Relaxed structures from a DFT study of the C11b MoSi2(110) / 2.8 F atoms per nm² / C11b MoSi2(110) junction

They can include metastable forms and reference structures, such as a clean host or a free molecule. Learned potentials proposed many of the starting structures, and made any amorphous part.

The stack (F2Mo39Si78), relaxed in r2SCAN under constraints:
119
Lattice="9.0348 0 0 4.4962 7.8366 0 0 0 34" pbc="T T F"
Si 1.114 0.645 6.5
Si 5.632 0.645 6.5
Mo 3.383 1.959 6.5
Mo 7.9 1.959 6.5
Si 5.651 3.273 6.5
Si 10.169 3.273 6.5
Si 3.362 4.564 6.5
Si 7.88 4.564 6.5
Mo 5.631 5.877 6.5
Mo 10.148 5.877 6.5
Si 7.899 7.191 6.5
Si 12.417 7.191 6.5
Mo 0 0 8.764
Mo 4.517 0 8.764
Si 2.268 1.314 8.764
Si 6.786 1.314 8.764
Si 4.497 2.604 8.764
Si 9.014 2.604 8.764
Mo 2.248 3.918 8.764
Mo 6.765 3.918 8.764
Si 4.517 5.232 8.764
Si 9.034 5.232 8.764
Si 6.745 6.523 8.764
Si 11.262 6.523 8.764
Si 5.633 0.636 11.012
Mo 3.383 1.955 11.005
Mo 7.903 1.964 10.978
Si 5.639 3.267 11.019
Si 3.354 4.565 11.046
Si 7.892 4.563 11.027
Mo 5.629 5.876 11.026
Mo 10.149 5.879 11.007
Si 7.891 7.193 11.039
Si 1.123 0.657 11.062
Si 10.16 3.259 11.064
Si 12.41 7.181 11.062
Si 6.803 1.314 13.14
Mo 4.507 7.818 13.233
Mo 4.541 0.004 13.263
Si 4.523 2.591 13.291
Mo 6.752 3.927 13.254
Mo 11.269 3.901 13.266
Si 4.478 5.207 13.292
Si 9.03 5.209 13.273
Si 6.775 6.535 13.293
Si 2.225 1.294 13.423
Si 8.976 2.575 13.382
Si 11.303 6.548 13.44
Si 5.532 0.414 15.535
F 7.011 1.169 15.535
Mo 3.484 1.975 15.533
Si 10.206 3.123 15.534
Si 5.553 3.407 15.534
Si 7.893 4.454 15.534
Si 3.298 4.681 15.534
Mo 10.053 5.774 15.533
Mo 5.633 5.868 15.535
Si 7.759 7.242 15.534
F 4.551 7.705 15.538
Si 2.228 1.292 17.644
Si 11.303 6.547 17.626
Si 8.978 2.574 17.686
Mo 4.543 0.003 17.805
Si 4.525 2.589 17.777
Mo 6.753 3.925 17.814
Mo 11.27 3.899 17.802
Si 4.478 5.204 17.776
Si 9.032 5.208 17.794
Si 6.777 6.533 17.775
Mo 4.508 7.815 17.833
Si 6.803 1.311 17.93
Si 1.124 0.654 20.006
Si 10.162 3.257 20.006
Si 3.354 4.561 20.022
Si 7.892 4.559 20.043
Mo 5.631 5.873 20.04
Si 7.895 7.191 20.03
Si 12.411 7.179 20.007
Si 5.633 0.633 20.061
Mo 3.385 1.952 20.06
Mo 7.904 1.962 20.092
Si 5.642 3.265 20.052
Mo 10.15 5.877 20.058
Si 2.264 1.308 22.292
Si 6.787 1.308 22.303
Si 4.497 2.603 22.294
Si 9.025 2.605 22.309
Mo 2.249 3.915 22.317
Mo 6.764 3.921 22.324
Si 4.512 5.228 22.292
Si 9.036 5.228 22.287
Si 6.749 6.523 22.295
Si 11.271 6.52 22.296
Mo 4.501 7.829 22.317
Mo 9.014 7.833 22.322
Si 1.116 0.643 24.567
Si 5.633 0.643 24.567
Mo 3.384 1.957 24.567
Mo 7.902 1.957 24.567
Si 5.653 3.27 24.567
Si 10.17 3.27 24.567
Si 3.364 4.561 24.567
Si 7.881 4.561 24.567
Mo 5.633 5.875 24.567
Mo 10.15 5.875 24.567
Si 7.901 7.189 24.567
Si 12.418 7.189 24.567
Si 2.27 1.311 26.831
Si 6.788 1.311 26.831
Si 4.499 2.602 26.831
Si 9.016 2.602 26.831
Mo 2.25 3.916 26.831
Mo 6.767 3.916 26.831
Si 4.518 5.229 26.831
Si 9.036 5.229 26.831
Si 6.747 6.52 26.831
Si 11.264 6.52 26.831
Mo 4.498 7.834 26.831
Mo 9.015 7.834 26.831

The stack (F2Mo39Si78), relaxed in r2SCAN under constraints:
119
Lattice="9.0348 0 0 4.4962 7.8366 0 0 0 34" pbc="T T F"
Si 1.114 0.645 6.5
Si 5.632 0.645 6.5
Mo 3.383 1.959 6.5
Mo 7.9 1.959 6.5
Si 5.651 3.273 6.5
Si 10.169 3.273 6.5
Si 3.362 4.564 6.5
Si 7.88 4.564 6.5
Mo 5.631 5.877 6.5
Mo 10.148 5.877 6.5
Si 7.899 7.191 6.5
Si 12.417 7.191 6.5
Mo 0 0 8.764
Mo 4.517 0 8.764
Si 2.268 1.314 8.764
Si 6.786 1.314 8.764
Si 4.497 2.604 8.764
Si 9.014 2.604 8.764
Mo 2.248 3.918 8.764
Mo 6.765 3.918 8.764
Si 4.517 5.232 8.764
Si 9.034 5.232 8.764
Si 6.745 6.523 8.764
Si 11.262 6.523 8.764
Si 1.117 0.646 11.031
Si 5.631 0.645 11.026
Mo 3.382 1.962 11.014
Mo 7.9 1.96 11.022
Si 5.646 3.276 11.031
Si 10.17 3.272 11.034
Si 3.368 4.568 11.031
Si 7.876 4.565 11.026
Mo 5.629 5.878 11.025
Mo 10.15 5.875 11.013
Si 7.894 7.188 11.026
Si 12.418 7.19 11.032
Mo 9.03 0.009 13.3
Si 2.277 1.313 13.292
Si 6.786 1.322 13.269
Si 4.501 2.605 13.297
Si 9.018 2.614 13.298
Mo 2.251 3.913 13.282
Mo 6.76 3.919 13.299
Si 4.503 5.231 13.335
Si 9.015 5.23 13.269
Si 6.745 6.533 13.321
Si 11.274 6.508 13.282
Mo 9.006 7.834 13.255
Mo 10.135 5.858 15.426
Si 5.688 0.592 15.451
Si 1.15 0.683 15.521
Mo 3.426 1.939 15.531
Si 10.207 3.22 15.507
Si 7.849 4.668 15.528
Mo 5.608 5.904 15.538
Mo 7.925 1.969 15.55
Si 5.656 3.189 15.554
Si 7.949 7.169 15.642
Si 12.36 7.216 15.558
Si 3.331 4.647 15.662
F 5.694 0.315 17.456
F 10.144 5.807 17.512
Mo 2.187 0.061 17.719
Si 9.075 1.326 17.696
Si 2.257 2.824 17.715
Mo 4.593 3.922 17.722
Mo 9.065 4.006 17.681
Si 6.854 5.362 17.746
Si 4.389 1.344 17.822
Si 6.831 2.803 17.784
Si 4.447 6.513 17.792
Si 3.43 0.614 19.934
Si 7.843 0.636 19.878
Mo 10.147 1.981 19.936
Si 3.39 3.329 19.946
Mo 5.667 2.011 20.007
Si 7.94 3.318 19.99
Si 5.674 4.606 19.967
Si 10.179 4.625 19.963
Mo 3.414 5.911 20.045
Mo 7.907 5.896 20.044
Si 5.658 7.215 19.974
Si 10.191 7.201 20.061
Si 4.543 1.338 22.225
Si 9.066 1.334 22.196
Si 2.264 2.628 22.216
Si 6.791 2.633 22.244
Mo 4.535 3.939 22.243
Si 6.803 5.264 22.213
Si 11.315 5.25 22.244
Si 4.514 6.555 22.212
Mo 2.283 0.037 22.255
Mo 6.799 0.038 22.269
Mo 9.065 3.94 22.25
Si 9.035 6.554 22.25
Si 3.401 0.673 24.499
Si 7.919 0.673 24.499
Mo 1.152 1.987 24.499
Mo 5.67 1.987 24.499
Si 3.421 3.301 24.499
Si 7.938 3.301 24.499
Si 5.649 4.592 24.499
Si 10.167 4.592 24.499
Mo 3.4 5.905 24.499
Mo 7.918 5.905 24.499
Si 5.669 7.219 24.499
Si 10.186 7.219 24.499
Mo 2.287 0.028 26.763
Mo 6.804 0.028 26.763
Si 4.555 1.342 26.763
Si 9.073 1.342 26.763
Si 2.267 2.632 26.763
Si 6.784 2.632 26.763
Mo 4.535 3.946 26.763
Mo 9.052 3.946 26.763
Si 6.804 5.26 26.763
Si 11.321 5.26 26.763
Si 4.515 6.551 26.763
Si 9.032 6.551 26.763

The stack (F2Mo39Si78), relaxed in r2SCAN under constraints:
119
Lattice="9.0348 0 0 4.4962 7.8366 0 0 0 34" pbc="T T F"
Si 1.114 0.645 6.5
Si 5.632 0.645 6.5
Mo 3.383 1.959 6.5
Mo 7.9 1.959 6.5
Si 5.651 3.273 6.5
Si 10.169 3.273 6.5
Si 3.362 4.564 6.5
Si 7.88 4.564 6.5
Mo 5.631 5.877 6.5
Mo 10.148 5.877 6.5
Si 7.899 7.191 6.5
Si 12.417 7.191 6.5
Mo 0 0 8.764
Mo 4.517 0 8.764
Si 2.268 1.314 8.764
Si 6.786 1.314 8.764
Si 4.497 2.604 8.764
Si 9.014 2.604 8.764
Mo 2.248 3.918 8.764
Mo 6.765 3.918 8.764
Si 4.517 5.232 8.764
Si 9.034 5.232 8.764
Si 6.745 6.523 8.764
Si 11.262 6.523 8.764
Si 1.117 0.645 11.031
Si 5.631 0.645 11.036
Mo 3.385 1.959 11.017
Mo 7.899 1.962 11.019
Si 5.647 3.273 11.029
Si 10.171 3.272 11.032
Si 3.368 4.566 11.029
Si 7.877 4.565 11.025
Mo 5.631 5.876 11.023
Mo 10.149 5.877 11.017
Si 7.894 7.189 11.03
Si 12.417 7.191 11.025
Mo 4.52 0 13.29
Mo 9.037 0.012 13.271
Si 2.277 1.309 13.297
Si 6.781 1.321 13.288
Si 4.501 2.601 13.297
Si 9.02 2.614 13.285
Mo 2.253 3.915 13.287
Mo 6.763 3.918 13.289
Si 4.504 5.23 13.323
Si 9.016 5.228 13.275
Si 6.75 6.531 13.324
Si 11.268 6.51 13.273
Mo 10.122 5.863 15.438
Si 1.125 0.634 15.516
Si 5.69 0.603 15.536
Mo 3.416 1.945 15.536
Mo 7.934 1.963 15.537
Si 5.647 3.226 15.53
Si 10.213 3.206 15.51
Si 7.857 4.647 15.516
Mo 5.597 5.888 15.522
Si 12.349 7.204 15.504
Si 3.329 4.666 15.651
Si 7.932 7.138 15.664
F 12.115 7.161 17.448
F 10.061 5.858 17.529
Mo 2.179 0 17.718
Si 4.476 1.191 17.745
Si 9.185 1.441 17.66
Si 6.801 2.67 17.729
Si 2.296 2.782 17.738
Mo 4.58 3.859 17.718
Mo 9.066 3.979 17.684
Si 6.877 5.271 17.727
Si 4.552 6.331 17.844
Si 3.418 0.509 19.919
Mo 1.107 1.88 19.95
Mo 5.669 1.856 19.903
Si 3.399 3.226 19.949
Si 7.874 0.517 20.007
Si 7.928 3.206 19.958
Si 5.666 4.507 19.978
Si 10.184 4.529 19.974
Si 5.647 7.123 19.985
Si 10.222 7.071 20.005
Mo 3.43 5.785 20.133
Mo 7.897 5.786 20.054
Si 4.545 1.229 22.215
Si 9.066 1.23 22.223
Si 2.266 2.52 22.224
Si 6.785 2.52 22.241
Si 6.806 5.154 22.221
Si 4.522 6.444 22.249
Si 9.036 6.447 22.24
Mo 4.545 3.811 22.251
Mo 9.054 3.828 22.253
Si 11.307 5.137 22.267
Mo 6.783 7.771 22.263
Mo 11.285 7.774 22.28
Si 3.4 0.562 24.508
Si 7.917 0.562 24.508
Mo 1.151 1.876 24.508
Mo 5.668 1.876 24.508
Si 3.419 3.189 24.508
Si 7.937 3.189 24.508
Si 5.648 4.48 24.508
Si 10.165 4.48 24.508
Mo 3.399 5.794 24.508
Mo 7.916 5.794 24.508
Si 5.667 7.108 24.508
Si 10.185 7.108 24.508
Si 4.554 1.23 26.772
Si 9.071 1.23 26.772
Si 2.265 2.521 26.772
Si 6.783 2.521 26.772
Mo 4.534 3.835 26.772
Mo 9.051 3.835 26.772
Si 6.802 5.149 26.772
Si 11.32 5.149 26.772
Si 4.513 6.439 26.772
Si 9.031 6.439 26.772
Mo 6.782 7.753 26.772
Mo 11.299 7.753 26.772

The stack (F2Mo39Si78), relaxed in r2SCAN under constraints:
119
Lattice="9.0348 0 0 4.4962 7.8366 0 0 0 34" pbc="T T F"
Si 1.114 0.645 6.5
Si 5.632 0.645 6.5
Mo 3.383 1.959 6.5
Mo 7.9 1.959 6.5
Si 5.651 3.273 6.5
Si 10.169 3.273 6.5
Si 3.362 4.564 6.5
Si 7.88 4.564 6.5
Mo 5.631 5.877 6.5
Mo 10.148 5.877 6.5
Si 7.899 7.191 6.5
Si 12.417 7.191 6.5
Mo 0 0 8.764
Mo 4.517 0 8.764
Si 2.268 1.314 8.764
Si 6.786 1.314 8.764
Si 4.497 2.604 8.764
Si 9.014 2.604 8.764
Mo 2.248 3.918 8.764
Mo 6.765 3.918 8.764
Si 4.517 5.232 8.764
Si 9.034 5.232 8.764
Si 6.745 6.523 8.764
Si 11.262 6.523 8.764
Si 1.119 0.649 11.03
Si 5.637 0.649 11.03
Mo 3.381 1.962 11.007
Mo 7.899 1.959 11.017
Si 5.645 3.271 11.038
Si 10.166 3.271 11.047
Si 3.366 4.565 11.04
Si 7.884 4.565 11.03
Mo 5.63 5.877 11.012
Mo 10.15 5.874 11.007
Si 7.897 7.19 11.035
Si 12.412 7.188 11.037
Mo 4.517 0.002 13.243
Si 2.262 1.31 13.297
Si 6.77 1.306 13.323
Si 4.502 2.606 13.3
Si 9.009 2.601 13.302
Mo 2.246 3.914 13.282
Mo 6.762 3.92 13.274
Si 4.504 5.226 13.322
Si 9.025 5.228 13.293
Si 6.745 6.523 13.287
Si 11.268 6.528 13.293
Mo 4.497 7.836 13.271
Mo 3.375 1.952 15.521
Mo 7.884 1.954 15.543
Si 5.622 3.251 15.549
Mo 5.638 5.885 15.481
Mo 10.151 5.874 15.493
Si 7.902 7.197 15.478
Si 12.385 7.181 15.542
Si 1.161 0.635 15.579
Si 10.152 3.278 15.55
Si 7.901 4.607 15.585
Si 5.579 0.612 15.687
Si 3.406 4.599 15.678
Mo 8.995 0.053 17.788
Si 6.764 1.307 17.789
Si 2.251 1.39 17.789
Si 8.993 2.627 17.79
Si 4.431 2.772 17.789
Mo 6.775 3.853 17.788
Mo 11.213 3.907 17.791
Si 8.961 5.402 17.789
F 5.667 5.909 17.782
Si 11.349 6.434 17.789
F 8.007 6.891 17.789
Si 5.579 0.613 19.894
Si 3.405 4.599 19.904
Si 1.16 0.633 19.999
Mo 7.884 1.954 20.035
Si 5.622 3.253 20.028
Si 10.151 3.277 20.031
Si 7.899 4.607 19.993
Si 12.386 7.18 20.035
Mo 3.375 1.952 20.059
Mo 5.638 5.885 20.099
Mo 10.151 5.874 20.086
Si 7.902 7.197 20.101
Mo 0 -0.001 22.309
Mo 4.517 0.002 22.336
Si 2.259 1.309 22.279
Si 6.769 1.305 22.254
Si 4.504 2.608 22.276
Si 9.01 2.602 22.278
Mo 2.245 3.914 22.3
Mo 6.762 3.919 22.306
Si 4.503 5.226 22.256
Si 9.022 5.226 22.283
Si 6.745 6.523 22.29
Si 11.27 6.529 22.283
Si 1.114 0.645 24.552
Si 5.631 0.645 24.552
Mo 3.382 1.959 24.552
Mo 7.899 1.959 24.552
Si 5.651 3.273 24.552
Si 10.168 3.273 24.552
Si 3.362 4.564 24.552
Si 7.879 4.564 24.552
Mo 5.63 5.877 24.552
Mo 10.148 5.877 24.552
Si 7.899 7.191 24.552
Si 12.416 7.191 24.552
Mo -0.001 0 26.816
Mo 4.517 0 26.816
Si 2.268 1.314 26.816
Si 6.785 1.314 26.816
Si 4.496 2.604 26.816
Si 9.014 2.604 26.816
Mo 2.247 3.918 26.816
Mo 6.765 3.918 26.816
Si 4.516 5.232 26.816
Si 9.033 5.232 26.816
Si 6.744 6.523 26.816
Si 11.262 6.523 26.816

The stack (F2Mo39Si78), relaxed in r2SCAN under constraints:
119
Lattice="9.0348 0 0 4.4962 7.8366 0 0 0 34" pbc="T T F"
Si 1.114 0.645 6.5
Si 5.632 0.645 6.5
Mo 3.383 1.959 6.5
Mo 7.9 1.959 6.5
Si 5.651 3.273 6.5
Si 10.169 3.273 6.5
Si 3.362 4.564 6.5
Si 7.88 4.564 6.5
Mo 5.631 5.877 6.5
Mo 10.148 5.877 6.5
Si 7.899 7.191 6.5
Si 12.417 7.191 6.5
Mo 0 0 8.764
Mo 4.517 0 8.764
Si 2.268 1.314 8.764
Si 6.786 1.314 8.764
Si 4.497 2.604 8.764
Si 9.014 2.604 8.764
Mo 2.248 3.918 8.764
Mo 6.765 3.918 8.764
Si 4.517 5.232 8.764
Si 9.034 5.232 8.764
Si 6.745 6.523 8.764
Si 11.262 6.523 8.764
Si 1.128 0.643 11.044
Mo 3.379 1.959 11.006
Mo 7.9 1.959 11.014
Si 5.64 3.267 11.036
Si 3.361 4.563 11.021
Si 7.885 4.577 11.044
Mo 5.624 5.874 10.973
Mo 10.146 5.875 11.006
Si 12.406 7.185 11.036
Si 5.632 0.645 11.053
Si 10.166 3.272 11.054
Si 7.887 7.184 11.054
Mo 4.547 0.017 13.223
Mo 11.269 3.91 13.238
Si 4.555 5.254 13.202
Mo 9.028 0.006 13.26
Si 2.296 1.237 13.323
Si 6.765 1.302 13.296
Si 9.037 2.618 13.295
Si 4.476 2.672 13.338
Mo 6.767 3.909 13.26
Si 8.981 5.294 13.323
Si 11.31 6.471 13.338
Si 6.717 6.507 13.538
F 6.846 6.581 15.274
Si 5.544 0.595 15.529
Si 1.056 0.692 15.538
Mo 3.382 1.959 15.53
Mo 7.899 1.959 15.529
Si 5.709 3.226 15.525
Si 10.255 3.323 15.533
Si 7.891 4.49 15.538
Mo 10.148 5.877 15.53
Si 12.404 7.265 15.525
F 4.415 5.172 15.787
Si 4.544 5.248 17.524
Si 2.288 1.246 17.723
Si 4.469 2.681 17.738
Si 8.985 5.283 17.723
Si 11.314 6.46 17.738
Mo 4.53 0.008 17.821
Mo 9.031 0.009 17.8
Si 6.762 1.3 17.764
Si 9.034 2.616 17.764
Mo 6.772 3.911 17.8
Mo 11.252 3.9 17.837
Si 6.706 6.5 17.86
Si 1.121 0.649 20.028
Si 5.631 0.645 20.008
Mo 7.899 1.959 20.044
Si 5.638 3.277 20.02
Si 10.169 3.273 20.009
Si 3.373 4.57 20.01
Si 7.887 4.568 20.028
Si 7.902 7.193 20.042
Si 12.414 7.178 20.02
Mo 3.385 1.959 20.052
Mo 5.636 5.881 20.088
Mo 10.149 5.88 20.052
Mo 4.518 0.001 22.315
Mo 9.031 0.003 22.319
Si 2.264 1.312 22.29
Si 6.781 1.311 22.283
Si 4.501 2.607 22.283
Si 9.018 2.606 22.283
Mo 2.248 3.918 22.31
Mo 6.767 3.913 22.319
Si 4.509 5.228 22.301
Si 9.03 5.229 22.29
Si 6.745 6.523 22.282
Si 11.266 6.525 22.283
Si 1.113 0.645 24.561
Si 5.63 0.645 24.561
Mo 3.381 1.958 24.561
Mo 7.899 1.958 24.561
Si 5.65 3.272 24.561
Si 10.167 3.272 24.561
Si 3.361 4.563 24.561
Si 7.878 4.563 24.561
Mo 5.629 5.877 24.561
Mo 10.147 5.877 24.561
Si 7.898 7.19 24.561
Si 12.415 7.19 24.561
Si 2.267 1.313 26.825
Si 6.784 1.313 26.825
Si 4.496 2.604 26.825
Si 9.013 2.604 26.825
Mo 6.764 3.917 26.825
Mo 11.281 3.917 26.825
Si 4.515 5.231 26.825
Si 9.033 5.231 26.825
Si 6.744 6.522 26.825
Si 11.261 6.522 26.825
Mo 9.012 7.836 26.825
Mo 13.53 7.836 26.825

The stack (F2Mo39Si78), relaxed in r2SCAN under constraints:
119
Lattice="9.0348 0 0 4.4962 7.8366 0 0 0 34" pbc="T T F"
Si 1.114 0.645 6.5
Si 5.632 0.645 6.5
Mo 3.383 1.959 6.5
Mo 7.9 1.959 6.5
Si 5.651 3.273 6.5
Si 10.169 3.273 6.5
Si 3.362 4.564 6.5
Si 7.88 4.564 6.5
Mo 5.631 5.877 6.5
Mo 10.148 5.877 6.5
Si 7.899 7.191 6.5
Si 12.417 7.191 6.5
Mo 0 0 8.764
Mo 4.517 0 8.764
Si 2.268 1.314 8.764
Si 6.786 1.314 8.764
Si 4.497 2.604 8.764
Si 9.014 2.604 8.764
Mo 2.248 3.918 8.764
Mo 6.765 3.918 8.764
Si 4.517 5.232 8.764
Si 9.034 5.232 8.764
Si 6.745 6.523 8.764
Si 11.262 6.523 8.764
Si 1.12 0.648 11.022
Si 5.635 0.647 11.04
Mo 3.386 1.96 11.012
Mo 7.899 1.963 11.007
Si 5.65 3.271 11.043
Si 10.165 3.274 11.041
Si 3.366 4.565 11.04
Si 7.885 4.564 11.044
Mo 5.633 5.873 11.012
Mo 10.147 5.877 11.014
Si 7.9 7.187 11.039
Si 12.408 7.187 11.018
Mo 9.024 0.005 13.223
Mo 4.512 0.004 13.283
Si 2.275 1.315 13.285
Si 6.778 1.306 13.308
Si 4.499 2.601 13.313
Si 9.017 2.61 13.295
Mo 2.248 3.91 13.277
Mo 6.766 3.906 13.288
Si 4.505 5.225 13.313
Si 9.031 5.23 13.342
Si 6.76 6.519 13.283
Si 11.259 6.524 13.288
Si 1.09 0.617 15.424
Mo 3.379 1.951 15.543
Mo 7.907 1.952 15.543
Mo 5.625 5.862 15.463
Mo 10.136 5.86 15.502
Si 12.456 7.197 15.514
Si 5.705 0.586 15.62
Si 10.166 3.241 15.59
Si 5.641 3.273 15.57
Si 7.874 4.611 15.641
Si 7.877 7.182 15.623
Si 3.345 4.615 15.65
Mo 4.668 0.023 17.841
F 1.233 0.274 17.838
Si 2.547 1.278 17.839
Si 6.799 1.43 17.839
Si 4.575 2.647 17.841
Si 8.942 2.677 17.84
Mo 2.244 3.777 17.842
Mo 6.765 3.94 17.841
Si 4.492 5.307 17.84
Si 9.139 5.269 17.839
F 12.623 6.797 17.839
Si 3.345 4.615 20.032
Si 7.872 4.611 20.042
Si 5.704 0.587 20.062
Mo 3.379 1.949 20.139
Mo 7.905 1.952 20.139
Si 10.165 3.24 20.092
Si 5.641 3.273 20.112
Si 7.875 7.183 20.058
Mo 5.624 5.862 20.22
Mo 10.135 5.86 20.178
Si 12.456 7.197 20.162
Si 1.087 0.614 20.251
Si 9.028 5.23 22.339
Mo 4.51 0.004 22.4
Si 2.271 1.315 22.389
Si 6.774 1.307 22.37
Si 4.499 2.603 22.369
Si 9.017 2.614 22.383
Mo 2.246 3.912 22.407
Mo 6.763 3.907 22.396
Si 4.502 5.224 22.365
Si 6.761 6.52 22.397
Si 11.258 6.525 22.389
Mo 9.023 0.006 22.454
Si 1.113 0.646 24.653
Si 5.63 0.646 24.653
Mo 3.381 1.96 24.653
Mo 7.898 1.96 24.653
Si 5.649 3.274 24.653
Si 10.167 3.274 24.653
Si 3.361 4.565 24.653
Si 7.878 4.565 24.653
Mo 5.629 5.878 24.653
Mo 10.146 5.878 24.653
Si 7.898 7.192 24.653
Si 12.415 7.192 24.653
Mo 4.516 0.001 26.917
Mo 9.033 0.001 26.917
Si 2.267 1.315 26.917
Si 6.784 1.315 26.917
Si 4.495 2.605 26.917
Si 9.013 2.605 26.917
Mo 6.764 3.919 26.917
Mo 11.281 3.919 26.917
Si 4.515 5.233 26.917
Si 9.032 5.233 26.917
Si 6.743 6.524 26.917
Si 11.261 6.524 26.917

The stack (F2Mo39Si78), relaxed in r2SCAN under constraints:
119
Lattice="9.0348 0 0 4.4962 7.8366 0 0 0 34" pbc="T T F"
Si 1.114 0.645 6.5
Si 5.632 0.645 6.5
Mo 3.383 1.959 6.5
Mo 7.9 1.959 6.5
Si 5.651 3.273 6.5
Si 10.169 3.273 6.5
Si 3.362 4.564 6.5
Si 7.88 4.564 6.5
Mo 5.631 5.877 6.5
Mo 10.148 5.877 6.5
Si 7.899 7.191 6.5
Si 12.417 7.191 6.5
Mo 0 0 8.764
Mo 4.517 0 8.764
Si 2.268 1.314 8.764
Si 6.786 1.314 8.764
Si 4.497 2.604 8.764
Si 9.014 2.604 8.764
Mo 2.248 3.918 8.764
Mo 6.765 3.918 8.764
Si 4.517 5.232 8.764
Si 9.034 5.232 8.764
Si 6.745 6.523 8.764
Si 11.262 6.523 8.764
Si 5.626 0.644 11.008
Si 1.12 0.651 11.025
Mo 3.385 1.967 11.007
Mo 7.904 1.957 10.982
Si 5.64 3.276 11.046
Si 7.883 4.557 11.045
Mo 5.63 5.872 11.023
Mo 10.148 5.873 11.006
Si 12.405 7.18 11.043
Si 10.16 3.268 11.056
Si 3.365 4.566 11.056
Si 7.892 7.186 11.055
Si 6.775 1.291 13.167
Mo 6.751 3.902 13.25
Mo 8.991 7.814 13.211
Mo 9.025 0.007 13.252
Si 2.261 1.322 13.283
Si 4.527 2.59 13.341
Mo 11.272 3.923 13.268
Si 4.509 5.22 13.348
Si 9.019 5.199 13.302
Si 6.744 6.551 13.308
Si 8.992 2.571 13.353
Si 11.248 6.557 13.366
Si 1.09 0.673 15.546
F 6.741 0.959 15.549
Mo 3.34 1.981 15.544
Si 10.185 3.268 15.547
Si 3.41 4.553 15.545
Si 7.79 4.828 15.542
Mo 10.122 5.777 15.545
Mo 5.637 6.007 15.546
Si 7.994 7.317 15.547
Si 12.268 7.427 15.547
F 7.098 3.232 15.562
Si 8.998 2.57 17.747
Si 4.509 5.219 17.742
Si 11.248 6.555 17.726
Mo 9.026 0.007 17.841
Si 2.264 1.321 17.808
Si 4.527 2.588 17.751
Mo 6.752 3.9 17.84
Mo 11.272 3.922 17.824
Si 9.019 5.199 17.787
Si 6.745 6.55 17.783
Si 6.775 1.288 17.929
Mo 8.991 7.813 17.883
Si 5.642 3.276 20.048
Si 10.162 3.268 20.04
Si 3.363 4.566 20.035
Si 7.882 4.556 20.047
Si 7.894 7.188 20.039
Si 1.119 0.65 20.069
Si 5.624 0.643 20.089
Mo 3.385 1.968 20.085
Mo 7.904 1.957 20.112
Mo 5.631 5.872 20.067
Mo 10.149 5.872 20.084
Si 12.407 7.181 20.053
Mo 4.516 0 22.346
Si 2.266 1.313 22.32
Si 6.784 1.313 22.329
Si 4.501 2.61 22.322
Si 9.021 2.608 22.332
Mo 2.249 3.919 22.342
Mo 6.764 3.922 22.345
Si 4.511 5.229 22.315
Si 9.03 5.23 22.316
Si 6.748 6.524 22.316
Si 11.266 6.523 22.32
Mo 4.499 7.832 22.346
Si 1.114 0.645 24.592
Si 5.632 0.645 24.592
Mo 3.383 1.959 24.592
Mo 7.9 1.959 24.592
Si 5.651 3.273 24.592
Si 10.169 3.273 24.592
Si 3.362 4.564 24.592
Si 7.88 4.564 24.592
Mo 5.631 5.877 24.592
Mo 10.148 5.877 24.592
Si 7.899 7.191 24.592
Si 12.417 7.191 24.592
Mo 0 0 26.856
Mo 4.517 0 26.856
Si 2.268 1.314 26.856
Si 6.786 1.314 26.856
Si 4.497 2.604 26.856
Si 9.014 2.604 26.856
Mo 2.248 3.918 26.856
Mo 6.765 3.918 26.856
Si 4.516 5.232 26.856
Si 9.034 5.232 26.856
Si 6.745 6.523 26.856
Si 11.262 6.523 26.856
